Relaxed surfaces of KTlIn6Ga4O16 (P2/m)

Miller indices refer to the conventional cell with roughly a = 5.7 Å, b = 3.3 Å, c = 18.6 Å, beta = 95.8°. A slab's termination, or an adsorbate's site, needn't be the most stable one. Unless it was free, the lattice is the bulk crystal's, which may come from another functional.

A (001) slab (8 Ga, 12 In, 2 K, 32 O and 2 Tl atoms), relaxed in r2SCAN:
56
Lattice="5.7276 0 0 0 6.6009 0 0 0 34.0728" pbc="T T F"
K 0.041 0.249 7.98
Tl 2.881 4.746 8.157
O 3.798 3.363 9.808
O 1.052 4.979 9.763
O 3.846 6.519 9.763
O 0.958 1.637 9.863
In 1.942 0.014 10.942
In 4.787 1.657 10.875
In 1.903 3.275 10.935
In 4.808 4.949 10.953
O 2.925 1.648 11.989
O 0.006 3.307 11.996
O 2.872 4.946 12.017
O 0.011 6.594 12
Ga 0.02 0 13.976
Ga 2.897 1.648 13.984
O 0.99 1.651 13.956
Ga 0.021 3.297 13.985
O 3.844 3.296 13.987
O 0.969 4.947 13.989
Ga 2.881 4.947 13.98
O 3.841 6.599 13.989
O 0.023 0.006 15.957
O 2.885 1.649 15.964
O 0.023 3.291 15.962
O 2.884 4.947 15.958
In 4.792 1.648 17.046
In 1.931 3.298 17.039
In 4.796 4.949 17.027
In 1.93 6.599 17.033
O 0.976 1.646 18.115
O 3.838 3.307 18.116
O 0.976 4.95 18.108
O 3.838 6.591 18.111
Ga 0.98 1.647 20.093
O 2.891 1.647 20.084
O 0.02 3.299 20.084
Ga 3.84 3.301 20.096
Ga 0.963 4.949 20.088
O 2.871 4.951 20.117
O 0.016 6.597 20.086
Ga 3.839 6.597 20.088
O 3.855 0.007 22.077
O 0.988 1.645 22.056
O 3.85 3.294 22.073
O 0.935 4.948 22.084
In 4.78 1.648 23.12
In 1.918 3.314 23.131
In 1.957 6.576 23.138
In 4.801 4.957 23.198
O 2.903 4.937 24.209
O 0.062 0.063 24.265
O 2.808 1.678 24.31
O 0.014 3.219 24.31
Tl 0.98 1.445 25.916
K 3.819 3.549 26.093

A (111) slab (16 Ga, 24 In, 4 K, 64 O and 4 Tl atoms), relaxed in r2SCAN with the first 44 atoms held:
112
Lattice="6.6104 0 0 0.03 18.8971 0 0 0 28.9239" pbc="T T F"
O 1.674 14.195 12.208
O 4.969 14.188 12.2
O 0.011 1.58 12.534
O 3.337 1.603 12.551
O 3.321 12.058 12.739
O 6.625 12.064 12.739
In 1.672 8.875 13.061
In 4.978 8.875 13.061
Tl 1.687 18.323 13.061
K 4.993 18.323 13.061
O 0.024 5.692 13.384
O 3.33 5.685 13.383
O 6.618 16.147 13.572
O 3.334 16.169 13.589
O 1.671 3.555 13.915
O 4.986 3.561 13.922
O 0.02 9.739 14.211
O 3.326 9.737 14.211
Ga 1.677 5.495 14.316
Ga 4.984 5.502 14.318
In 4.976 14.85 14.284
In 1.676 14.872 14.291
In 0.021 2.304 14.632
In 3.332 2.326 14.64
Ga 0.02 11.68 14.608
Ga 3.324 11.674 14.606
O 1.676 7.437 14.713
O 4.981 7.439 14.713
O 0.026 13.621 15.009
O 3.321 13.614 15.002
O 4.973 1.006 15.335
O 1.689 1.029 15.352
O 1.673 11.484 15.54
O 4.977 11.49 15.541
In 0.025 8.301 15.863
In 3.33 8.301 15.863
Tl 0.04 17.75 15.863
K 3.345 17.75 15.863
O 1.682 5.111 16.184
O 4.987 5.118 16.185
O 1.686 15.596 16.39
O 4.971 15.573 16.373
O 0.023 2.981 16.716
O 3.339 2.987 16.724
O 1.83 3.684 7.865
Tl 2.655 1.294 8.196
O 5.236 5.118 8.341
In 3.49 4.224 8.882
In 0.07 3.643 8.991
O 5.033 8.847 9.112
O 1.744 9.118 9.064
Ga 5.097 6.919 9.27
O 3.25 6.429 9.361
O 4.844 2.516 9.507
O 0.277 6.498 9.553
Ga 1.783 7.429 9.699
K 6.209 18.774 9.652
O 1.209 1.912 9.862
In 3.414 10.068 9.947
In 0.025 10.033 9.954
O 1.686 11.447 10.343
O 5.012 11.453 10.311
O 1.612 16.642 10.782
O 4.986 16.662 10.816
O 0.046 4.13 11.115
O 3.226 4.133 11.057
O 4.993 6.69 11.306
Ga 0.081 5.952 11.509
In 6.611 15.596 11.52
In 3.302 15.703 11.503
Ga 3.35 5.919 11.559
O 1.753 6.888 11.587
In 1.659 2.714 11.749
In 4.961 2.803 11.71
O 0.025 9 11.739
O 3.344 9.045 11.735
Ga 1.671 12.393 11.877
Ga 4.974 12.385 11.884
Ga 0.026 4.782 17.047
Ga 3.334 4.791 17.04
O 4.963 8.131 17.189
O 1.672 8.176 17.185
In 3.347 14.373 17.213
In 0.038 14.462 17.175
O 6.554 10.288 17.337
In 5.006 1.473 17.421
In 1.696 1.579 17.404
Ga 1.616 11.224 17.415
Ga 4.957 11.257 17.365
O 3.315 10.486 17.618
O 1.651 13.046 17.809
O 5.081 13.043 17.867
O 0.085 0.534 18.142
O 3.321 0.514 18.108
O 0.011 5.729 18.581
O 3.296 5.723 18.613
In 1.672 7.143 18.97
In 4.894 7.108 18.977
O 0.488 15.264 19.062
Ga 6.524 9.747 19.225
K 2.129 17.299 19.272
O 1.42 10.678 19.371
O 3.463 14.66 19.417
O 5.057 10.746 19.563
Ga 3.211 10.256 19.654
O 3.274 8.329 19.812
O 6.564 8.058 19.86
In 1.627 13.532 19.933
In 4.817 12.952 20.042
O 3.072 12.058 20.582
Tl 5.652 15.882 20.728
O 6.477 13.492 21.058

A (11-1) slab (16 Ga, 24 In, 4 K, 64 O and 4 Tl atoms), relaxed in r2SCAN with the first 48 atoms held:
112
Lattice="6.6104 0 0 -3.2657 18.6129 0 0 0 27.4974" pbc="T T F"
O 1.676 8.432 11.491
O 4.981 8.435 11.49
Ga 1.677 6.461 11.696
Ga 4.984 6.468 11.696
In 0.028 15.692 11.694
In 3.328 15.669 11.694
O 1.671 4.49 11.898
O 4.986 4.499 11.903
Tl 1.657 0.296 12.327
K 4.963 0.296 12.327
In 0.025 9.603 12.327
In 3.33 9.603 12.327
O -1.622 14.715 12.756
O 1.673 14.707 12.75
In 0.021 3.513 12.959
In 3.332 3.537 12.959
Ga -1.627 12.744 12.957
Ga 1.676 12.737 12.957
O -1.627 10.773 13.163
O 1.679 10.771 13.163
O 0.038 17.014 13.478
O 3.323 16.987 13.469
O 1.682 6.658 13.593
O 4.987 6.665 13.592
O 0.025 12.837 13.905
O 3.33 12.843 13.904
O 1.689 2.514 14.029
O 4.973 2.487 14.02
O 0.029 8.728 14.335
O 3.333 8.731 14.334
Ga 0.029 6.757 14.54
Ga 3.336 6.764 14.54
In -1.62 15.988 14.539
In 1.68 15.965 14.538
O 0.023 4.786 14.742
O 3.339 4.795 14.747
Tl 0.01 0.592 15.171
K 3.315 0.592 15.171
In -1.623 9.899 15.171
In 1.682 9.899 15.171
O 0.025 15.003 15.595
O 3.341 15.011 15.6
In 1.684 3.833 15.803
In 4.984 3.81 15.803
Ga 0.028 13.033 15.801
Ga 3.335 13.04 15.802
O 0.031 11.067 16.008
O 3.335 11.069 16.007
Tl -1.633 17.478 6.601
K 5.211 3.853 6.89
O -0.081 16.012 7.622
O 3.438 16.008 7.617
O 5.021 5.97 8.23
O 1.635 5.866 8.306
O 0.031 8.301 8.543
In 1.678 15.289 8.485
O 3.324 8.189 8.591
In -1.626 14.996 8.628
Ga 0.035 6.412 8.84
O -0.008 3.346 8.91
Ga 3.332 5.943 8.927
O 0.067 13.679 8.99
O 3.283 13.692 8.996
O 3.397 3.941 9.083
In 1.709 9.101 9.429
In 4.951 9.089 9.421
In 1.671 3.222 10.094
In 5.011 3.133 10.205
O 0.021 10.479 10.152
O 3.331 10.497 10.154
Ga 0.033 12.335 10.171
Ga 3.316 12.352 10.178
O -1.629 16.101 10.459
O 1.68 16.17 10.452
O 0.02 6.404 10.776
O 3.333 6.393 10.809
O -1.629 12.595 11.086
O 1.673 12.569 11.104
O 3.308 2.166 11.226
O 0.05 2.115 11.366
O -1.649 17.386 16.132
O 1.703 17.335 16.271
O 0.03 6.906 16.412
O 3.339 6.932 16.393
O -1.619 13.097 16.721
O 1.679 13.109 16.688
O 3.332 3.331 17.045
O 0.031 3.4 17.038
Ga 1.696 7.149 17.319
Ga 4.979 7.166 17.327
O 1.68 9.004 17.343
O 4.99 9.023 17.346
In 0 16.368 17.292
In 3.341 16.279 17.403
In 0.061 10.412 18.076
In 3.303 10.4 18.068
O 1.615 15.561 18.415
O 1.729 5.81 18.501
O 4.945 5.822 18.507
Ga 1.68 13.558 18.57
O -1.591 16.155 18.587
Ga -1.633 13.089 18.657
In 0.027 4.505 18.869
O 1.688 11.312 18.906
In 3.334 4.212 19.012
O -1.63 11.2 18.955
O 3.376 13.635 19.191
O -0.009 13.531 19.267
O 1.574 3.494 19.881
O 5.092 3.489 19.875
K -0.199 15.649 20.608
Tl 0.035 2.023 20.897

A (011) slab (16 Ga, 24 In, 4 K, 64 O and 4 Tl atoms), relaxed in r2SCAN with the first 46 atoms held:
112
Lattice="5.7276 0 0 -1.8672 18.8047 0 0 0 29.4734" pbc="T T F"
O 2.886 8.342 12.113
K 0 0 12.302
In -0.934 9.402 12.302
O 0.975 10.463 12.491
O 3.851 1.998 12.658
Ga 0.975 12.414 12.839
O 2.882 12.408 12.838
In 1.926 3.086 12.852
O 0.027 4.158 13.043
O 0.981 14.364 13.187
Ga 0.024 6.108 13.391
O 3.843 6.1 13.39
In -0.936 15.407 13.372
O 2.897 16.542 13.575
O 0.021 8.054 13.738
In 1.93 9.113 13.927
Tl 0.997 18.515 13.927
O 3.839 10.171 14.115
O 0.963 1.683 14.278
In 4.796 2.819 14.481
O 0.017 12.125 14.464
Ga 3.836 12.118 14.462
O 2.879 3.861 14.667
O 3.833 14.067 14.81
O 0.979 5.817 15.015
Ga 2.886 5.812 15.014
In 1.934 15.139 15.001
O 0.009 16.227 15.195
O 2.886 7.762 15.362
In 4.794 8.823 15.551
K 3.86 18.225 15.551
O 0.975 9.884 15.74
O 3.851 1.419 15.907
In 1.926 2.507 16.101
Ga 0.975 11.835 16.088
O 2.882 11.829 16.087
O 0.027 3.579 16.293
O 0.981 13.785 16.436
Ga 0.024 5.529 16.64
O 3.843 5.521 16.639
In -0.936 14.827 16.622
O 2.897 15.963 16.824
O 0.021 7.475 16.987
In 1.93 8.533 17.176
Tl 0.997 17.936 17.176
O 3.839 9.592 17.365
O 0.825 3.033 7.832
O 3.24 5.253 7.996
In 4.915 4.143 8.136
K 5.555 0.691 8.451
O 3.157 8.832 8.627
O 1.103 6.87 8.712
Ga 2.903 6.97 8.711
O 0.028 14.423 8.993
In -0.92 9.902 9.103
O 0.738 11.073 9.102
O 3.82 2.645 9.36
In 1.98 3.802 9.444
Ga 0.812 12.907 9.652
O 2.578 13.163 9.876
O 0.089 4.736 9.958
In -1.073 15.676 10.092
Ga 0.107 6.69 10.221
O 3.942 6.691 10.272
O 3.085 16.986 10.264
Tl 2.771 0.627 10.434
O 0.086 8.663 10.511
In 1.918 9.737 10.58
O 3.77 10.719 10.781
O 1.006 2.214 11.025
In 4.813 3.378 11.248
Ga 3.726 12.698 11.205
O -0.107 12.685 11.308
O 2.877 4.425 11.374
O 3.776 14.625 11.692
In 1.993 15.784 11.727
O 0.077 16.63 11.72
O 1.022 6.413 11.847
Ga 2.903 6.387 11.804
O -0.058 11.497 17.6
In 4.759 2.244 17.74
Ga 3.793 11.539 17.696
O 0.906 1.268 17.819
O 2.911 3.309 17.759
O 3.858 13.523 18.085
O 1.089 5.234 18.171
In 1.957 14.595 18.236
Ga 2.986 5.22 18.256
O 0.038 15.751 18.493
O 2.944 7.17 18.657
In 4.792 8.188 18.899
O 0.896 9.265 19.035
O 3.749 1.005 19.179
Ga 0.821 11.238 19.232
O 2.736 11.272 19.23
K 3.833 17.909 19.349
In 2.139 2.261 19.403
O 0.923 13.204 19.423
O 4.157 4.674 19.551
Ga 0.184 4.984 19.828
In -0.881 14.295 19.861
O 2.896 15.018 20.32
O 0.251 6.803 20.384
In 1.926 7.937 20.356
O 0.992 3.481 20.486
O 3.637 8.96 20.731
O -0.314 11.333 20.668
Ga 3.686 10.836 20.844
Tl 1.292 16.652 21.343
In 1.722 13.343 21.364
O 0.188 14.678 21.673
O 2.8 11.847 22.063

A (112) slab (16 Ga, 24 In, 4 K, 64 O and 4 Tl atoms), relaxed in r2SCAN with the first 42 atoms held:
112
Lattice="6.6104 0 0 1.6778 19.6715 0 0 0 26.3734" pbc="T T F"
In 3.317 3.592 11.226
In 6.627 3.612 11.237
Ga 1.669 6.801 11.371
Ga 4.972 6.796 11.367
O 1.659 2.207 11.737
O 4.985 2.227 11.757
O 3.316 11.011 11.868
O 6.622 11.009 11.868
K 0 0 11.953
Tl 3.305 0 11.953
O 1.666 8.663 12.038
O 4.972 8.66 12.037
O 3.304 17.445 12.148
O 6.63 17.464 12.168
Ga 3.316 12.876 12.538
Ga 6.619 12.87 12.535
In 1.661 16.059 12.668
In 4.971 16.08 12.679
O 4.978 6.149 13.162
O 1.672 6.156 13.164
O 3.322 14.739 13.211
O 6.617 14.734 13.203
In 3.32 9.352 13.298
In 6.625 9.352 13.298
O 3.318 3.965 13.385
O 6.634 3.97 13.394
O 4.969 12.549 13.432
O 1.663 12.555 13.434
In 1.669 2.625 13.918
In 4.979 2.645 13.928
Ga 3.324 5.829 14.058
Ga 6.631 5.835 14.062
O 6.621 1.24 14.429
O 3.337 1.26 14.448
O 1.668 10.044 14.559
O 4.974 10.042 14.559
Tl 3.335 18.705 14.644
K 6.64 18.705 14.644
O 3.324 7.693 14.729
O 6.629 7.696 14.729
O 1.656 16.478 14.839
O 4.982 16.498 14.859
O 3.352 5.952 7.966
O 6.634 5.953 7.965
O 3.33 16.294 8.062
O 6.634 16.283 8.077
O 1.716 13.705 8.236
O 5.015 13.707 8.238
Tl 4.997 0.596 8.26
Ga 1.684 15.511 8.485
Ga 4.982 15.513 8.49
In 1.68 4.743 8.611
In 4.985 4.673 8.604
K 1.671 1.238 8.804
Ga 3.352 7.634 8.777
Ga 6.648 7.633 8.778
O 1.696 8.446 8.827
O 5.002 8.46 8.833
O 3.308 3.339 8.975
O 6.649 3.341 8.973
O 6.727 10.853 9.249
O 3.42 10.853 9.25
In 3.428 12.911 9.307
In 6.733 12.911 9.297
O 1.628 18.863 9.542
O 5.015 18.905 9.614
In 3.304 17.536 9.939
In 6.629 17.475 10.002
O 1.665 16.104 10.299
O 4.936 16.129 10.296
In 1.737 10.268 10.499
In 5.042 10.265 10.497
O 3.323 7.067 10.588
O 6.629 7.063 10.588
O 1.672 4.921 10.748
O 4.972 4.915 10.736
O 2.368 13.354 10.979
O 5.677 13.356 10.972
Ga 1.656 11.865 15.082
Ga 4.96 11.861 15.078
In 3.31 15.11 15.35
In 6.632 15.096 15.345
O 3.341 4.984 15.699
O 6.612 4.966 15.703
O 1.666 13.797 15.884
O 4.967 13.796 15.856
O 3.31 11.735 15.981
O 6.613 11.738 15.98
In 1.673 8.202 16.132
In 4.976 8.205 16.133
O 1.691 3.03 16.493
In 6.622 1.677 16.587
Ga 1.676 4.974 16.584
Ga 4.972 4.987 16.636
In 3.324 1.562 16.653
O 4.955 3.038 16.662
O 5.029 0.297 17.13
O 1.607 0.385 17.276
O 1.668 6.553 17.375
O 4.98 6.579 17.403
O 3.32 9.219 17.355
O 6.637 9.219 17.353
Ga 3.306 10.942 17.619
Ga 6.637 10.941 17.617
K 4.973 17.377 17.714
O 3.355 15.194 17.795
O 6.587 15.19 17.801
In 4.971 13.82 17.957
In 1.666 13.928 17.98
Tl 1.673 18.672 18.414
O 3.312 12.44 18.618
O 6.637 12.438 18.617
